Relaxed surfaces of SiGa3Mn4Co8 (Pm-3m)

Miller indices refer to the conventional cell with roughly a = 5.7 Å. A slab's termination, or an adsorbate's site, needn't be the most stable one. Unless it was free, the lattice is the bulk crystal's, which may come from another functional.

A (110) slab (24 Co, 9 Ga, 12 Mn and 3 Si atoms, net moment 62 μB), relaxed in r2SCAN with the first 16 atoms held:
48
Lattice="5.6505 0 0 0 7.991 0 0 0 24.3149" pbc="T T F"
Co 1.38 3.995 11.135
Co 4.27 3.995 11.135
Co 1.38 0 11.228
Co 4.27 0 11.228
Mn 0 1.998 11.182
Ga 2.825 1.998 11.182
Mn 0 5.993 11.182
Ga 2.825 5.993 11.182
Si 0 0 13.179
Mn 2.825 0 13.179
Co 1.38 1.952 13.179
Co 4.27 1.952 13.179
Ga 0 3.995 13.179
Mn 2.825 3.995 13.179
Co 1.38 6.039 13.179
Co 4.27 6.039 13.179
Co 1.461 0 7.114
Co 4.19 0 7.114
Mn 0 1.991 7.194
Ga 2.825 2.01 7.202
Co 1.416 3.995 7.205
Co 4.235 3.995 7.205
Mn 0 6 7.194
Ga 2.825 5.981 7.202
Ga 0 0 9.161
Mn 2.825 0 9.175
Co 1.379 2.041 9.186
Co 4.271 2.041 9.186
Si 0 3.995 9.176
Mn 2.825 3.995 9.173
Co 1.379 5.95 9.186
Co 4.271 5.95 9.186
Co 1.387 0 15.143
Co 4.264 0 15.143
Mn 0 1.997 15.197
Ga 2.825 1.991 15.208
Co 1.413 3.995 15.188
Co 4.237 3.995 15.188
Mn 0 5.994 15.197
Ga 2.825 6 15.208
Si 0 3.995 17.005
Ga 0 0 17.17
Mn 2.825 0 17.165
Co 1.326 2.05 17.246
Co 4.324 2.05 17.246
Mn 2.825 3.995 17.182
Co 1.326 5.941 17.246
Co 4.324 5.941 17.246

A (100) slab (16 Co, 6 Ga, 8 Mn and 2 Si atoms, net moment 44.1 μB), relaxed in r2SCAN with the first 16 atoms held:
32
Lattice="5.6505 0 0 0 5.6505 0 0 0 24.1357" pbc="T T F"
Co 1.38 1.38 9.9
Co 4.27 1.38 9.9
Co 1.38 4.27 9.9
Co 4.27 4.27 9.9
Mn 0 0 11.345
Ga 2.825 0 11.345
Ga 0 2.825 11.345
Mn 2.825 2.825 11.345
Co 1.38 1.38 12.79
Co 4.27 1.38 12.79
Co 1.38 4.27 12.79
Co 4.27 4.27 12.79
Si 0 0 14.17
Mn 2.825 0 14.17
Mn 0 2.825 14.17
Ga 2.825 2.825 14.17
Co 1.236 1.236 7.042
Co 4.414 1.236 7.042
Co 1.236 4.414 7.042
Co 4.414 4.414 7.042
Ga 2.825 2.825 8.45
Mn 2.825 0 8.502
Mn 0 2.825 8.502
Si 0 0 8.647
Co 1.384 1.384 15.598
Co 4.266 1.384 15.598
Co 1.384 4.266 15.598
Co 4.266 4.266 15.598
Ga 2.825 0 16.923
Ga 0 2.825 16.923
Mn 2.825 2.825 17.013
Mn 0 0 17.067

A (210) slab (40 Co, 15 Ga, 20 Mn and 5 Si atoms, net moment 107.7 μB), relaxed in r2SCAN with the first 28 atoms held:
80
Lattice="5.6505 0 0 0 12.6348 0 0 0 26.8565" pbc="T T F"
Si 0 5.054 11.518
Mn 2.825 5.054 11.518
Mn 0 11.371 11.518
Ga 2.825 11.371 11.518
Co 1.38 6.905 12.136
Co 4.27 6.905 12.136
Co 1.38 0.617 12.194
Co 4.27 0.617 12.194
Mn 0 2.527 12.782
Ga 2.825 2.527 12.782
Ga 0 8.844 12.782
Mn 2.825 8.844 12.782
Co 1.38 4.437 13.37
Co 4.27 4.437 13.37
Co 1.38 10.783 13.428
Co 4.27 10.783 13.428
Si 0 0 14.045
Mn 2.825 0 14.045
Mn 0 6.317 14.045
Ga 2.825 6.317 14.045
Co 1.38 1.851 14.663
Co 4.27 1.851 14.663
Co 1.38 8.198 14.721
Co 4.27 8.198 14.721
Ga 0 3.79 15.309
Mn 2.825 3.79 15.309
Mn 0 10.108 15.309
Ga 2.825 10.108 15.309
Co 1.282 10.422 7.167
Co 4.369 10.422 7.167
Mn 2.825 6.381 7.731
Ga 2.825 12.494 7.675
Mn 0 12.556 7.672
Ga 0 6.34 7.802
Co 1.455 1.856 8.224
Co 4.195 1.856 8.224
Co 1.3 8.337 8.27
Co 4.35 8.337 8.27
Mn 0 3.765 8.949
Ga 2.825 3.777 8.983
Mn 2.825 10.098 9.039
Si 0 10.124 9.146
Co 1.403 5.661 9.625
Co 4.247 5.661 9.625
Co 1.383 11.959 9.594
Co 4.268 11.959 9.594
Ga 0 1.273 10.211
Mn 2.825 1.263 10.223
Ga 2.825 7.583 10.241
Mn 0 7.571 10.259
Co 1.381 3.197 10.886
Co 4.269 3.197 10.886
Co 1.394 9.467 10.88
Co 4.256 9.467 10.88
Co 1.387 5.749 15.923
Co 4.264 5.749 15.923
Co 1.383 12.012 15.921
Co 4.267 12.012 15.921
Ga 2.825 1.245 16.615
Mn 0 1.261 16.61
Si 0 7.576 16.59
Mn 2.825 7.576 16.599
Co 1.411 3.156 17.222
Co 4.239 3.156 17.222
Co 1.366 9.449 17.23
Co 4.285 9.449 17.23
Mn 0 5.051 17.73
Ga 2.825 5.052 17.758
Ga 0 11.396 17.865
Mn 2.825 11.402 17.879
Co 1.333 0.732 18.593
Co 4.318 0.732 18.593
Co 1.393 6.86 18.562
Co 4.258 6.86 18.562
Si 0 2.69 19.003
Ga 2.825 8.779 19.002
Mn 0 8.846 19.149
Mn 2.825 2.633 19.171
Co 1.319 4.721 19.701
Co 4.332 4.721 19.701

A (211) slab (40 Co, 15 Ga, 20 Mn and 5 Si atoms, net moment 106.3 μB), relaxed in r2SCAN with the first 32 atoms held:
80
Lattice="7.991 0 0 0 9.7869 0 0 0 24.7405" pbc="T T F"
Co 1.952 4.059 10.627
Co 6.039 4.059 10.627
Mn 1.998 1.631 10.653
Mn 5.993 1.631 10.653
Ga 1.998 6.525 10.653
Ga 5.993 6.525 10.653
Co 2.044 8.99 10.68
Co 5.947 8.99 10.68
Ga 0 0 11.807
Si 3.995 0 11.807
Co 3.995 2.39 11.807
Co 0 2.466 11.754
Mn 0 4.893 11.807
Mn 3.995 4.893 11.807
Co 3.995 7.397 11.807
Co 0 7.321 11.86
Co 2.044 0.797 12.934
Co 5.947 0.797 12.934
Ga 1.998 3.262 12.96
Ga 5.993 3.262 12.96
Co 1.952 5.728 12.987
Co 6.039 5.728 12.987
Mn 1.998 8.156 12.96
Mn 5.993 8.156 12.96
Mn 0 1.631 14.114
Mn 3.995 1.631 14.114
Co 0 4.134 14.114
Si 0 6.525 14.114
Ga 3.995 6.525 14.114
Co 0 8.915 14.114
Co 3.995 8.99 14.06
Co 3.995 4.059 14.167
Co 3.995 4.11 7.139
Mn 0 1.485 7.164
Mn 3.995 1.603 7.223
Ga 0 6.379 7.244
Co 3.995 8.784 7.219
Co 0 3.944 7.26
Co 0 8.78 7.306
Si 3.995 6.473 7.439
Co 2 7.4 8.22
Co 5.991 7.4 8.22
Ga 2.024 0.041 8.296
Ga 5.967 0.041 8.296
Co 1.945 2.501 8.304
Co 6.046 2.501 8.304
Mn 2.001 4.913 8.327
Mn 5.99 4.913 8.327
Co 0 0.828 9.49
Co 3.995 0.785 9.541
Si 0 3.234 9.52
Ga 3.995 3.245 9.497
Co 0 5.641 9.521
Co 3.995 5.697 9.532
Mn 3.995 8.146 9.506
Mn 0 8.125 9.563
Mn 1.986 4.915 15.237
Mn 6.005 4.915 15.237
Co 1.952 7.336 15.223
Co 6.039 7.336 15.223
Ga 1.991 0.021 15.264
Ga 6 0.021 15.264
Co 2.016 2.483 15.29
Co 5.975 2.483 15.29
Si 3.995 3.184 16.34
Mn 3.995 8.133 16.407
Co 0 0.797 16.531
Co 3.995 0.815 16.49
Ga 0 3.259 16.504
Co 0 5.668 16.459
Mn 0 8.167 16.452
Co 3.995 5.542 16.558
Co 2.13 4.218 17.461
Co 5.861 4.218 17.461
Ga 1.98 6.625 17.496
Ga 6.011 6.625 17.496
Mn 2.044 1.737 17.591
Mn 5.947 1.737 17.591
Co 2.016 9.061 17.618
Co 5.975 9.061 17.618

A (210) slab (40 Co, 15 Ga, 20 Mn and 5 Si atoms, net moment 106.5 μB), relaxed in r2SCAN with the first 32 atoms held:
80
Lattice="5.6505 0 0 0 12.6348 0 0 0 27.5028" pbc="T T F"
Co 1.38 11.959 11.548
Co 4.27 11.959 11.548
Co 1.38 5.671 11.606
Co 4.27 5.671 11.606
Ga 0 1.263 12.194
Mn 2.825 1.263 12.194
Mn 0 7.581 12.194
Ga 2.825 7.581 12.194
Co 1.38 3.203 12.84
Co 4.27 3.203 12.84
Co 1.38 9.491 12.782
Co 4.27 9.491 12.782
Si 0 5.054 13.457
Mn 2.825 5.054 13.457
Mn 0 11.371 13.457
Ga 2.825 11.371 13.457
Co 1.38 0.617 14.133
Co 4.27 0.617 14.133
Co 1.38 6.905 14.075
Co 4.27 6.905 14.075
Mn 0 2.527 14.721
Ga 2.825 2.527 14.721
Ga 0 8.844 14.721
Mn 2.825 8.844 14.721
Co 1.38 4.437 15.309
Co 4.27 4.437 15.309
Co 1.38 10.783 15.367
Co 4.27 10.783 15.367
Si 0 0 15.984
Mn 2.825 0 15.984
Mn 0 6.317 15.984
Ga 2.825 6.317 15.984
Ga 0 11.371 7.195
Mn 2.825 11.38 7.158
Co 1.326 0.675 7.729
Co 4.324 0.675 7.729
Mn 0 8.817 8.346
Mn 2.825 2.525 8.389
Ga 2.825 8.866 8.505
Si 0 2.458 8.555
Co 1.329 4.388 8.94
Co 4.322 4.388 8.94
Co 1.387 10.707 9.048
Co 4.264 10.707 9.048
Ga 2.825 12.63 9.645
Mn 0 0.006 9.666
Ga 0 6.322 9.668
Mn 2.825 6.302 9.657
Co 1.413 1.896 10.286
Co 4.238 1.896 10.286
Co 1.37 8.239 10.294
Co 4.28 8.239 10.294
Mn 0 3.797 10.907
Ga 2.825 3.81 10.898
Si 0 10.116 10.939
Mn 2.825 10.106 10.946
Co 1.374 1.852 16.625
Co 4.276 1.852 16.625
Co 1.389 8.215 16.619
Co 4.261 8.215 16.619
Mn 0 10.148 17.205
Ga 2.825 10.069 17.229
Ga 0 3.797 17.289
Mn 2.825 3.803 17.273
Co 1.389 5.748 17.907
Co 4.262 5.748 17.907
Co 1.497 11.957 17.976
Co 4.154 11.957 17.976
Si 0 7.571 18.358
Ga 2.825 1.31 18.526
Mn 2.825 7.641 18.492
Mn 0 1.282 18.559
Co 1.209 9.448 19.184
Co 4.441 9.448 19.184
Co 1.46 3.225 19.256
Co 4.191 3.225 19.256
Mn 0 5.166 19.822
Ga 2.825 5.232 19.831
Co 1.288 7.312 20.32
Co 4.363 7.312 20.32

A (211) slab (40 Co, 15 Ga, 20 Mn and 5 Si atoms, net moment 112.1 μB), relaxed in r2SCAN:
80
Lattice="7.991 0 0 0 9.7869 0 0 0 25.814" pbc="T T F"
Mn 6.036 4.76 7.147
Co 6.172 2.306 7.211
Ga 5.963 9.719 7.246
Co 1.915 2.083 7.32
Co 3.91 0.793 8.249
Co 0.045 0.898 8.187
Ga 4.049 3.167 8.201
Mn 4.002 8.123 8.236
Co 0.128 5.536 8.279
Co 3.875 5.567 8.283
Mn 7.965 8.154 8.271
Si 7.962 3.211 8.387
Co 1.987 4.109 9.158
Co 6.013 4.044 9.433
Ga 5.989 6.487 9.367
Ga 1.997 6.607 9.446
Co 2.033 9.054 9.375
Mn 5.972 1.602 9.467
Co 5.941 8.95 9.484
Mn 2.002 1.647 9.565
Si 3.985 0.004 10.606
Co 4.013 2.401 10.595
Co 7.967 2.443 10.584
Mn 0.016 4.879 10.588
Mn 3.985 4.891 10.604
Co 7.967 7.319 10.609
Co 4.01 7.393 10.567
Ga 0 9.78 10.601
Co 5.947 0.786 11.727
Ga 2 3.289 11.712
Co 6.037 5.728 11.746
Mn 1.994 8.16 11.728
Co 2.034 0.796 11.769
Ga 5.987 3.267 11.778
Co 1.953 5.74 11.778
Mn 5.992 8.142 11.772
Co 3.982 8.99 12.849
Mn 3.997 1.631 12.907
Mn 7.985 1.631 12.907
Co 0.008 4.128 12.911
Ga 4.004 6.525 12.907
Si 7.979 6.525 12.907
Co 0.008 8.921 12.903
Co 3.982 4.059 12.965
Co 2.034 2.467 14.045
Mn 5.992 4.908 14.042
Co 1.953 7.309 14.036
Ga 5.987 9.782 14.036
Co 5.947 2.477 14.087
Mn 1.994 4.89 14.086
Co 6.037 7.321 14.068
Ga 2 9.76 14.102
Co 7.967 0.819 15.23
Co 4.013 0.861 15.219
Ga 0 3.27 15.213
Si 3.985 3.258 15.208
Co 4.01 5.657 15.247
Co 7.967 5.73 15.205
Mn 0.016 8.17 15.226
Mn 3.985 8.158 15.21
Mn 2.002 1.615 16.249
Mn 5.972 1.661 16.347
Co 5.941 4.099 16.33
Co 2.033 3.995 16.439
Ga 1.997 6.442 16.368
Ga 5.989 6.562 16.447
Co 6.013 9.006 16.381
Co 1.987 8.94 16.656
Si 7.962 0.052 17.427
Mn 7.965 4.895 17.543
Co 0.128 7.514 17.535
Co 3.875 7.482 17.531
Ga 4.049 0.095 17.613
Co 0.045 2.364 17.627
Co 3.91 2.47 17.565
Mn 4.002 4.926 17.578
Co 1.915 1.18 18.494
Co 6.172 0.957 18.603
Ga 5.963 3.331 18.568
Mn 6.036 8.289 18.667

A (111) slab (32 Co, 12 Ga, 16 Mn and 4 Si atoms, net moment 86.2 μB), relaxed in r2SCAN with the first 20 atoms held:
64
Lattice="7.991 0 0 3.9955 6.9204 0 0 0 27.2538" pbc="T T F"
Co 1.952 1.127 11.996
Co 6.039 1.127 11.996
Co 3.995 4.667 11.996
Co 7.991 4.614 12.071
Mn 3.995 2.307 12.83
Mn 7.991 2.307 12.83
Mn 5.993 5.767 12.83
Mn 9.989 5.767 12.83
Co 0 0 13.589
Co 6.039 3.487 13.665
Co 9.943 3.487 13.665
Co 7.991 6.867 13.665
Ga 1.998 1.153 14.461
Ga 5.993 1.153 14.461
Ga 3.995 4.614 14.461
Si 7.991 4.614 14.461
Co 3.995 2.307 15.333
Co 7.991 2.36 15.258
Co 6.039 5.74 15.258
Co 9.943 5.74 15.258
Co 2.076 1.198 7.259
Co 5.915 1.198 7.259
Co 3.995 4.524 7.259
Ga 7.991 2.398 7.908
Ga 6.072 5.721 7.908
Ga 9.91 5.721 7.908
Si 3.995 2.307 8.046
Co 0 0 8.614
Co 3.995 0.094 8.613
Co 2.079 3.413 8.613
Co 5.912 3.413 8.613
Mn 7.991 4.614 9.475
Mn 1.974 1.14 9.608
Mn 6.017 1.14 9.608
Mn 3.995 4.641 9.608
Co 3.995 2.307 10.374
Co 7.991 2.274 10.388
Co 5.965 5.784 10.388
Co 10.017 5.784 10.388
Si 0 0 11.168
Ga 5.999 3.463 11.189
Ga 9.983 3.463 11.189
Ga 7.991 6.914 11.189
Mn 0 0 15.939
Mn 3.995 0.004 16.132
Mn 2.001 3.458 16.132
Mn 5.99 3.458 16.132
Co 7.991 4.614 16.913
Co 1.988 1.148 16.999
Co 6.003 1.148 16.999
Co 3.995 4.625 16.999
Si 3.995 2.307 17.522
Ga 7.991 2.382 17.797
Ga 6.058 5.729 17.797
Ga 9.924 5.729 17.797
Co 0 0 18.258
Co 3.995 0.195 18.644
Co 2.167 3.363 18.644
Co 5.824 3.363 18.644
Mn 7.991 4.614 19.432
Mn 1.736 1.002 19.568
Mn 6.255 1.002 19.568
Mn 3.995 4.916 19.568
Co 3.995 2.307 19.762

A (111) slab (32 Co, 12 Ga, 16 Mn and 4 Si atoms, net moment 87 μB), relaxed in r2SCAN with the first 24 atoms held:
64
Lattice="7.991 0 0 3.9955 6.9204 0 0 0 28.0882" pbc="T T F"
Co 0 0 11.92
Co 6.039 3.487 11.996
Co 9.943 3.487 11.996
Co 7.991 6.867 11.996
Ga 1.998 1.153 12.792
Ga 5.993 1.153 12.792
Ga 3.995 4.614 12.792
Si 7.991 4.614 12.792
Co 7.991 2.36 13.589
Co 6.039 5.74 13.589
Co 9.943 5.74 13.589
Co 3.995 2.307 13.665
Mn 0 0 14.424
Mn 3.995 0 14.424
Mn 1.998 3.46 14.424
Mn 5.993 3.46 14.424
Co 7.991 4.614 15.183
Co 2.044 1.18 15.258
Co 5.947 1.18 15.258
Co 3.995 4.56 15.258
Si 3.995 2.307 16.055
Ga 7.991 2.307 16.055
Ga 5.993 5.767 16.055
Ga 9.989 5.767 16.055
Co 0 0 7.471
Mn 2.244 1.296 7.754
Mn 5.747 1.296 7.754
Mn 3.995 4.329 7.754
Co 7.991 2.145 8.651
Co 5.853 5.848 8.651
Co 10.129 5.848 8.651
Co 3.995 2.307 8.93
Ga 6.017 3.474 9.505
Ga 9.965 3.474 9.505
Ga 7.991 6.893 9.505
Si 0 0 9.739
Co 7.991 4.614 10.202
Co 1.978 1.142 10.285
Co 6.013 1.142 10.285
Co 3.995 4.637 10.285
Mn 7.991 2.32 11.126
Mn 6.005 5.76 11.126
Mn 9.977 5.76 11.126
Mn 3.995 2.307 11.25
Co 0 0 16.863
Co 3.995 0.034 16.871
Co 2.027 3.443 16.871
Co 5.964 3.443 16.871
Mn 1.999 1.154 17.66
Mn 5.992 1.154 17.66
Mn 3.995 4.612 17.66
Mn 7.991 4.614 17.746
Co 3.995 2.307 18.436
Co 7.991 2.244 18.663
Co 5.939 5.798 18.663
Co 10.043 5.798 18.663
Si 0 0 19.137
Ga 6.021 3.476 19.369
Ga 9.961 3.476 19.369
Ga 7.991 6.889 19.369
Co 1.875 1.083 20.026
Co 6.116 1.083 20.026
Co 3.995 4.755 20.026
Mn 3.995 2.307 20.821
